Relaxed structures from a DFT study of gaseous C2HF5; name: pentafluoroethane

They can include metastable forms and fragments. An ion may have rearranged or come apart. Learned potentials proposed many of the starting structures.

The neutral form of the molecule with SMILES FC(F)C(F)(F)F (2 C, 5 F and 1 H atoms, singlet), relaxed in ωB97X-D3(BJ):
8
pbc="F F F"
F -1.079 -1.225 -0.647
C -0.781 -0.038 -0.079
F -1.159 0.953 -0.913
C 0.742 0.043 0.133
F 1.054 1.218 0.691
F 1.132 -0.934 0.959
F 1.402 -0.077 -1.016
H -1.311 0.059 0.873

The cation of the molecule with SMILES FC(F)C(F)(F)F (2 C, 5 F and 1 H atoms, charge +1, doublet), relaxed in ωB97X-D3(BJ):
8
pbc="F F F"
F -1.243 -1.289 -0.251
C -1.05 -0.063 0.053
F -1.401 0.778 -0.842
C 1.02 0.073 -0.011
F 1.208 1.301 0.301
F 1.359 -0.789 0.872
F 1.258 -0.242 -1.227
H -1.151 0.23 1.106

The anion of the molecule with SMILES FC(F)C(F)(F)F (2 C, 5 F and 1 H atoms, charge -1, doublet), relaxed in ωB97X-D3(BJ):
8
pbc="F F F"
F -1.211 -1.169 0.656
C -0.688 0.02 0.251
F -1.626 0.421 -1.62
C 0.758 -0.029 0.038
F 1.232 1.174 -0.341
F 1.504 -0.364 1.176
F 1.156 -0.945 -0.871
H -1.126 0.892 0.711
